Relaxed structures from a DFT study of a free-standing (-111) film of 5 cation layers cut from monoclinic (P21/c) HfO2; with 3 NH3 taken up on each face per 44 Å² cell

They can include metastable forms, forms that only their symmetry keeps from distorting, and reference structures, such as a clean host or a free molecule. Many lattices were held, and may come from another functional. Learned potentials proposed many of the starting structures, and made any amorphous part.

A film (18 H, 20 Hf, 6 N and 40 O atoms), relaxed in r2SCAN+rVV10:
84
Lattice="6.6928 0 0 3.2212 6.5086 0 0 0 33.2" pbc="T T F"
H 3.571 4.79 7
H 5.176 2.02 7.194
H 5.247 0.399 7.466
H 5.077 4.329 7.52
N 4.276 4.919 7.716
H 4.596 5.907 7.713
N 5.549 1.305 7.807
H 6.577 1.319 7.757
H 2.663 1.469 7.959
H 8.019 4.95 8.244
O 1.859 1.03 8.254
H 8.216 3.325 8.43
N 8.332 4.229 8.886
O 5.526 3.499 9.598
O 0.08 0.031 9.864
Hf 3.612 4.427 9.979
O 3.346 2.386 10.062
Hf 5.314 1.504 10.221
O 7.157 6.424 10.175
Hf 1.995 0.839 10.373
Hf 6.995 4.433 10.694
O 7.295 2.279 10.989
O 5.106 5.362 11.226
O 2.266 4.542 11.535
O 5.106 1.795 12.212
O 2.329 1.094 12.572
O 6.802 4.182 12.821
Hf 7.051 1.989 13.106
O 3.384 6.478 13.285
Hf 5.311 5.602 13.383
Hf 8.785 4.91 13.538
O 4.024 4.021 13.64
Hf 3.821 2 13.803
O 7.285 6.328 14.114
O 1.854 2.908 14.322
O 5.755 2.13 14.687
O 5.118 5.993 15.372
O 9.026 5.19 15.735
O 3.59 1.781 15.941
Hf 7.056 6.102 16.251
O 6.856 4.077 16.389
Hf 2.096 3.19 16.519
Hf 5.562 2.52 16.682
O 7.495 1.632 16.811
Hf 3.824 6.116 16.949
O 4.068 3.929 17.259
O 5.325 0.519 17.465
O 5.761 6.225 17.829
O 1.903 3.58 18.513
O 5.803 2.801 18.878
O 3.594 5.89 19.087
Hf 3.837 3.71 19.398
O 3.633 1.688 19.559
Hf 5.565 0.799 19.662
Hf 2.347 0.108 19.818
O 7.495 5.74 19.916
Hf 7.3 3.72 20.095
O 0.856 1.528 20.379
O 5.33 4.616 20.629
O 2.552 3.913 20.988
O 5.391 1.171 21.665
O 2.552 0.348 21.975
O 7.056 3.432 22.211
Hf 0.662 1.277 22.506
Hf 5.663 4.872 22.827
Hf 2.343 4.206 22.979
O 3.721 5.795 23.023
O 4.312 3.325 23.14
Hf 4.045 1.284 23.221
O 7.578 5.68 23.337
O 2.13 2.211 23.602
N 6.019 1.481 24.314
H 6.134 2.385 24.77
O 5.798 4.682 24.947
H 6.331 0.76 24.956
H 4.995 4.242 25.241
H 7.775 4.392 25.444
N 8.803 4.406 25.393
N 3.382 0.793 25.485
H 6.282 6.314 25.488
H 2.581 1.383 25.68
H 9.105 5.312 25.734
H 2.484 3.69 26.005
H 4.087 0.922 26.2

A film (18 H, 20 Hf, 6 N and 40 O atoms), relaxed in r2SCAN+rVV10:
84
Lattice="6.6928 0 0 3.2212 6.5086 0 0 0 33.2" pbc="T T F"
H 3.607 4.914 6.988
H 5.283 1.882 7.194
H 4.954 4.084 7.491
H 5.186 0.312 7.648
N 4.322 4.846 7.703
H 4.869 5.718 7.713
H 3.84 1.271 7.776
N 4.867 1.249 7.868
H 1.132 1.025 7.997
O 2.061 1.055 8.246
H 8.033 4.887 8.201
H 1.65 3.294 8.459
N 8.36 4.218 8.891
O 5.549 3.513 9.589
O 0.109 0.098 9.758
Hf 3.627 4.461 9.982
Hf 5.335 1.535 10.224
O 3.366 2.443 10.187
O 7.174 6.447 10.194
Hf 2.04 0.876 10.374
Hf 7.013 4.458 10.691
O 7.316 2.297 11
O 5.106 5.398 11.214
O 8.966 4.632 11.524
O 5.136 1.782 12.225
O 2.345 1.103 12.588
O 6.817 4.201 12.812
Hf 7.07 2.003 13.113
O 3.407 6.497 13.319
Hf 5.328 5.618 13.389
Hf 8.801 4.93 13.539
O 4.036 4.033 13.606
Hf 3.842 2.015 13.804
O 7.304 6.339 14.125
O 1.873 2.932 14.324
O 5.77 2.169 14.691
O 5.14 5.974 15.382
O 9.046 5.197 15.743
O 3.608 1.789 15.942
Hf 7.076 6.108 16.259
O 6.88 4.086 16.418
Hf 2.116 3.197 16.525
Hf 5.582 2.526 16.689
O 0.82 1.634 16.798
Hf 3.844 6.121 16.957
O 4.088 3.932 17.27
O 5.345 0.527 17.473
O 5.779 6.245 17.835
O 1.926 3.566 18.524
O 5.824 2.8 18.889
O 3.613 5.889 19.093
Hf 3.857 3.708 19.408
O 3.656 1.688 19.582
Hf 5.585 0.798 19.673
Hf 2.366 0.106 19.827
O 7.514 5.736 19.916
Hf 7.321 3.718 20.105
O 0.876 1.524 20.391
O 5.349 4.615 20.638
O 2.572 3.917 20.998
O 5.413 1.159 21.677
O 2.572 0.343 21.986
O 7.076 3.427 22.22
Hf 0.683 1.272 22.518
Hf 5.684 4.867 22.838
Hf 2.364 4.203 22.991
O 3.744 5.79 23.041
O 4.332 3.32 23.147
Hf 4.066 1.279 23.232
O 7.598 5.674 23.348
O 2.151 2.207 23.613
N 6.038 1.478 24.326
H 6.155 2.382 24.782
H 6.35 0.757 24.968
O 5.823 4.669 24.957
H 5.019 4.229 25.25
N 8.822 4.397 25.403
N 3.398 0.783 25.495
H 7.795 4.384 25.454
H 6.303 6.303 25.498
H 2.595 1.37 25.69
H 9.126 5.302 25.746
H 2.503 3.679 26.012
H 4.102 0.915 26.212

A film (18 H, 20 Hf, 6 N and 40 O atoms), relaxed in r2SCAN+rVV10:
84
Lattice="6.6928 0 0 3.2212 6.5086 0 0 0 33.1" pbc="T T F"
H 3.586 4.82 6.982
H 5.184 2.054 7.177
H 5.256 0.431 7.441
H 5.094 4.363 7.499
H 6.586 1.35 7.736
N 4.291 4.95 7.697
H 4.608 5.939 7.695
N 5.558 1.335 7.786
H 2.672 1.502 7.937
O 1.867 1.066 8.232
H 8.032 4.974 8.223
H 8.228 3.349 8.409
N 8.344 4.252 8.864
O 5.537 3.522 9.578
O 0.092 0.057 9.84
O 3.356 2.412 10.05
Hf 3.623 4.452 9.959
O 7.165 6.448 10.145
Hf 5.324 1.527 10.2
Hf 2.006 0.864 10.352
Hf 7.006 4.458 10.672
O 7.306 2.303 10.971
O 5.117 5.387 11.204
O 2.274 4.576 11.513
O 5.118 1.803 12.194
O 2.339 1.11 12.553
O 6.813 4.201 12.8
Hf 7.061 2.007 13.086
O 3.397 6.498 13.283
Hf 5.322 5.618 13.364
Hf 8.797 4.926 13.519
O 4.032 4.035 13.602
Hf 3.832 2.016 13.784
O 7.297 6.342 14.1
O 1.866 2.924 14.304
O 5.763 2.163 14.667
O 5.133 5.977 15.359
O 9.038 5.192 15.72
O 3.602 1.786 15.922
Hf 7.067 6.105 16.236
O 6.872 4.083 16.399
Hf 2.109 3.192 16.505
Hf 5.575 2.521 16.667
O 0.811 1.63 16.774
Hf 3.837 6.116 16.935
O 4.081 3.927 17.251
O 5.337 0.52 17.45
O 5.772 6.248 17.813
O 1.921 3.55 18.504
O 5.817 2.785 18.868
O 3.607 5.88 19.069
Hf 3.848 3.698 19.391
Hf 5.58 0.785 19.648
O 3.651 1.678 19.57
Hf 2.36 0.096 19.807
O 7.506 5.725 19.885
Hf 7.313 3.708 20.081
O 0.868 1.508 20.382
O 5.346 4.608 20.612
O 2.557 3.909 20.979
O 5.406 1.123 21.654
O 2.58 0.35 21.975
O 7.065 3.415 22.187
Hf 0.668 1.253 22.502
Hf 5.656 4.829 22.826
O 3.738 5.766 22.921
Hf 2.337 4.185 22.976
O 4.299 3.289 23.078
Hf 4.048 1.259 23.189
O 7.563 5.652 23.382
O 2.11 2.208 23.638
O 6.022 1.423 24.205
H 6.109 2.34 24.524
N 5.823 4.467 24.992
H 9.161 5.834 25.151
N 2.767 4.866 25.275
H 6.728 4.563 25.439
H 3.777 4.905 25.424
H 2.994 0.023 25.533
N 3.51 0.91 25.486
H 5.29 3.791 25.532
H 2.881 1.657 25.758
H 4.301 0.863 26.118
H 2.319 4.482 26.1
